Relaxed surfaces of MnIrSi (Pnma)

Miller indices refer to the conventional cell with roughly a = 6.2 Å, b = 3.9 Å, c = 7.1 Å. A slab's termination, or an adsorbate's site, needn't be the most stable one. Unless it was free, the lattice is the bulk crystal's, which may come from another functional.

A (101) slab (16 Ir, 16 Mn and 16 Si atoms), relaxed in r2SCAN:
48
Lattice="3.8354 0 0 0 9.4612 0 0 0 31.7222" pbc="T T F"
Si 0.959 1.515 7.121
Mn 2.877 9.09 7.359
Mn 0.959 4.143 7.495
Ir 2.877 6.356 7.863
Si 0.959 7.542 8.215
Ir 2.877 2.221 8.295
Si 2.877 4.394 9.242
Ir 0.959 0.243 9.267
Ir 0.959 5.613 9.872
Mn 2.877 7.809 10.209
Si 2.877 1.044 10.409
Mn 0.959 2.885 10.463
Mn 2.877 4.939 11.874
Si 0.959 6.797 11.878
Mn 0.959 -0.001 12.063
Ir 2.877 2.191 12.448
Ir 2.877 7.567 13.037
Si 0.959 3.436 13.074
Si 2.877 0.269 13.934
Ir 0.959 5.595 13.988
Ir 0.959 1.51 14.541
Mn 2.877 3.703 14.934
Si 2.877 6.379 15.147
Mn 0.959 8.232 15.164
Mn 2.877 0.81 16.557
Si 0.959 2.663 16.574
Mn 0.959 5.339 16.787
Ir 2.877 7.532 17.18
Ir 2.877 3.447 17.733
Si 0.959 8.774 17.787
Si 2.877 5.606 18.647
Ir 0.959 1.475 18.684
Ir 0.959 6.851 19.273
Mn 2.877 9.043 19.658
Si 2.877 2.245 19.844
Mn 0.959 4.103 19.847
Mn 2.877 6.157 21.258
Si 0.959 7.998 21.312
Mn 0.959 1.233 21.513
Ir 2.877 3.429 21.849
Si 0.959 4.649 22.479
Ir 2.877 8.799 22.454
Ir 0.959 6.821 23.426
Si 2.877 1.5 23.506
Ir 0.959 2.686 23.858
Mn 2.877 4.899 24.226
Mn 0.959 9.414 24.362
Si 2.877 7.527 24.6

A (100) slab (16 Ir, 16 Mn and 16 Si atoms), relaxed in r2SCAN:
48
Lattice="3.8354 0 0 0 14.2398 0 0 0 26.5168" pbc="T T F"
Mn 0.959 2.359 7.448
Mn 0.959 9.479 7.448
Ir 0.959 6.806 8.117
Ir 0.959 13.926 8.117
Si 2.877 0.916 8.208
Si 2.877 8.036 8.208
Si 0.959 4.536 8.752
Si 0.959 11.655 8.752
Ir 2.877 3.131 9.105
Ir 2.877 10.251 9.105
Mn 2.877 5.881 9.983
Mn 2.877 13.001 9.983
Mn 0.959 1.207 10.301
Mn 0.959 8.326 10.301
Ir 0.959 3.989 11.131
Ir 0.959 11.109 11.131
Si 2.877 2.651 11.48
Si 2.877 9.771 11.48
Si 0.959 6.192 11.908
Si 0.959 13.312 11.908
Ir 2.877 0.429 12.245
Ir 2.877 7.549 12.245
Mn 2.877 4.791 13.109
Mn 2.877 11.911 13.109
Mn 0.959 2.329 13.407
Mn 0.959 9.449 13.407
Ir 0.959 6.691 14.271
Ir 0.959 13.811 14.271
Si 2.877 0.928 14.609
Si 2.877 8.047 14.609
Si 0.959 4.469 15.037
Si 0.959 11.588 15.037
Ir 2.877 3.131 15.385
Ir 2.877 10.251 15.385
Mn 2.877 5.913 16.216
Mn 2.877 13.033 16.216
Mn 0.959 1.238 16.534
Mn 0.959 8.358 16.534
Ir 0.959 3.989 17.412
Ir 0.959 11.109 17.412
Si 2.877 2.584 17.764
Si 2.877 9.704 17.764
Si 0.959 6.203 18.309
Si 0.959 13.323 18.309
Ir 2.877 0.314 18.4
Ir 2.877 7.434 18.4
Mn 2.877 4.761 19.069
Mn 2.877 11.88 19.069

A (201) slab (32 Ir, 32 Mn and 32 Si atoms), relaxed in r2SCAN:
96
Lattice="3.8354 0 0 0 31.0726 0 0 0 25.0965" pbc="T T F"
Ir 2.877 2.014 7.324
Si 0.959 3.307 7.257
Ir 2.877 17.55 7.324
Si 0.959 18.844 7.257
Mn 0.959 15.329 7.61
Mn 0.959 30.865 7.61
Ir 0.959 5.66 7.674
Ir 0.959 21.197 7.674
Mn 0.959 8.479 8.027
Si 0.959 12.701 8.016
Mn 0.959 24.015 8.027
Si 0.959 28.238 8.016
Si 2.877 6.79 8.216
Si 2.877 22.326 8.216
Mn 2.877 11.056 8.795
Mn 2.877 26.592 8.795
Ir 2.877 13.784 8.928
Ir 2.877 29.32 8.928
Mn 2.877 4.118 9.027
Mn 2.877 19.655 9.027
Si 2.877 0.599 9.196
Si 2.877 16.135 9.196
Ir 0.959 1.954 9.425
Ir 0.959 17.49 9.425
Ir 2.877 8.522 9.877
Ir 2.877 24.058 9.877
Si 0.959 9.937 10.22
Si 0.959 25.473 10.22
Mn 0.959 6.297 10.275
Mn 0.959 21.833 10.275
Ir 0.959 12.269 10.469
Ir 0.959 27.806 10.469
Mn 0.959 15.112 10.829
Mn 0.959 30.648 10.829
Si 0.959 3.707 10.946
Si 0.959 19.243 10.946
Si 2.877 13.361 11.317
Si 2.877 28.897 11.317
Mn 2.877 1.944 11.528
Mn 2.877 17.48 11.528
Ir 2.877 4.816 11.777
Ir 2.877 20.352 11.777
Si 2.877 7.156 11.922
Mn 2.877 10.738 11.904
Si 2.877 22.692 11.922
Mn 2.877 26.275 11.904
Ir 0.959 8.526 12.148
Ir 0.959 24.062 12.148
Ir 2.877 15.05 12.948
Ir 2.877 30.587 12.948
Si 0.959 0.884 13.174
Mn 0.959 12.838 13.193
Si 0.959 16.42 13.174
Mn 0.959 28.374 13.193
Ir 0.959 3.224 13.32
Ir 0.959 18.761 13.32
Mn 0.959 6.096 13.568
Mn 0.959 21.633 13.568
Si 0.959 10.216 13.78
Si 0.959 25.752 13.78
Si 2.877 4.333 14.15
Si 2.877 19.869 14.15
Mn 2.877 8.464 14.268
Mn 2.877 24.001 14.268
Ir 2.877 11.307 14.628
Ir 2.877 26.843 14.628
Mn 2.877 1.743 14.821
Mn 2.877 17.279 14.821
Si 2.877 13.64 14.876
Si 2.877 29.176 14.876
Ir 0.959 15.054 15.219
Ir 0.959 30.591 15.219
Ir 2.877 6.086 15.672
Ir 2.877 21.623 15.672
Si 0.959 7.441 15.9
Si 0.959 22.977 15.9
Mn 0.959 3.922 16.07
Mn 0.959 19.458 16.07
Ir 0.959 9.792 16.168
Ir 0.959 25.329 16.168
Mn 0.959 12.52 16.302
Mn 0.959 28.057 16.302
Si 0.959 1.25 16.88
Si 0.959 16.786 16.88
Si 2.877 10.875 17.08
Mn 2.877 15.097 17.069
Si 2.877 26.411 17.08
Mn 2.877 30.634 17.069
Ir 2.877 2.38 17.423
Ir 2.877 17.916 17.423
Mn 2.877 8.247 17.486
Mn 2.877 23.783 17.486
Si 2.877 4.733 17.839
Ir 0.959 6.026 17.772
Si 2.877 20.269 17.839
Ir 0.959 21.562 17.772

A (111) slab (32 Ir, 32 Mn and 32 Si atoms), relaxed in r2SCAN:
96
Lattice="9.4612 0 0 1.2319 12.1355 0 0 0 25.8869" pbc="T T F"
Si 0.084 0.691 7.391
Si 5.43 6.759 7.391
Mn 2.753 0.816 7.455
Si 3.038 3.409 7.501
Mn 8.099 6.884 7.455
Si 8.384 9.477 7.501
Ir 0.874 2.726 8.062
Ir 6.221 8.793 8.062
Mn 1.541 5.606 8.175
Mn 6.888 11.673 8.175
Ir 4.87 2.212 8.427
Ir 10.216 8.28 8.427
Ir 4.278 5.121 8.502
Ir 9.624 11.189 8.502
Mn 7.654 1.821 8.756
Mn 3.539 7.889 8.756
Ir 8.48 4.604 8.956
Ir 4.366 10.672 8.956
Si 6.262 3.972 9.237
Si 2.148 10.04 9.237
Mn 1.219 0.505 9.828
Si 3.892 0.611 9.751
Mn 6.565 6.573 9.828
Si 9.239 6.678 9.751
Mn 2.847 3.149 10.154
Mn 8.193 9.216 10.154
Si 9.618 2.981 10.267
Si 5.503 9.049 10.267
Si 3.126 5.829 10.426
Si 8.473 11.897 10.426
Mn 5.778 1.923 11.116
Ir 0.985 5.066 11.069
Mn 1.664 7.991 11.116
Ir 6.331 11.133 11.069
Ir 5.08 4.634 11.268
Ir 10.426 10.702 11.268
Ir 8.502 1.407 11.55
Ir 4.387 7.475 11.55
Mn 7.768 4.203 11.67
Mn 3.654 10.27 11.67
Ir 3.113 0.975 11.932
Ir 8.459 7.042 11.932
Si 0.944 0.226 12.472
Si 6.29 6.293 12.472
Si 3.946 3.095 12.623
Si 9.292 9.163 12.623
Mn 1.235 2.897 12.797
Mn 6.581 8.965 12.797
Mn 2.88 5.582 13.089
Mn 8.226 11.649 13.089
Si 9.63 5.384 13.263
Si 5.515 11.452 13.263
Si 7.285 2.185 13.415
Si 3.171 8.253 13.415
Ir 5.117 1.436 13.955
Ir 1.002 7.504 13.955
Mn 5.807 4.276 14.217
Mn 1.693 10.344 14.217
Ir 9.189 1.004 14.337
Ir 5.074 7.072 14.337
Ir 8.496 3.844 14.619
Ir 4.382 9.912 14.619
Mn 2.451 0.487 14.771
Ir 3.13 3.413 14.818
Mn 7.797 6.555 14.771
Ir 8.477 9.481 14.818
Si 0.988 2.649 15.461
Si 6.335 8.717 15.461
Si 3.958 5.498 15.62
Si 9.305 11.565 15.62
Mn 1.268 5.33 15.733
Mn 6.614 11.398 15.733
Si 4.337 1.8 16.136
Mn 7.01 1.905 16.058
Si 9.684 7.868 16.136
Mn 2.896 7.973 16.058
Si 7.313 4.506 16.65
Si 3.199 10.574 16.65
Ir 5.095 3.875 16.931
Ir 10.442 9.942 16.931
Mn 0.575 0.59 17.131
Mn 5.922 6.657 17.131
Ir 9.298 3.357 17.385
Ir 5.183 9.425 17.385
Ir 3.359 0.199 17.46
Ir 8.706 6.266 17.46
Mn 2.573 2.873 17.712
Mn 7.92 8.941 17.712
Ir 3.24 5.753 17.825
Ir 8.587 11.821 17.825
Mn 5.476 1.595 18.432
Si 1.077 5.07 18.386
Mn 1.362 7.663 18.432
Si 6.423 11.137 18.386
Si 8.146 1.72 18.496
Si 4.031 7.788 18.496
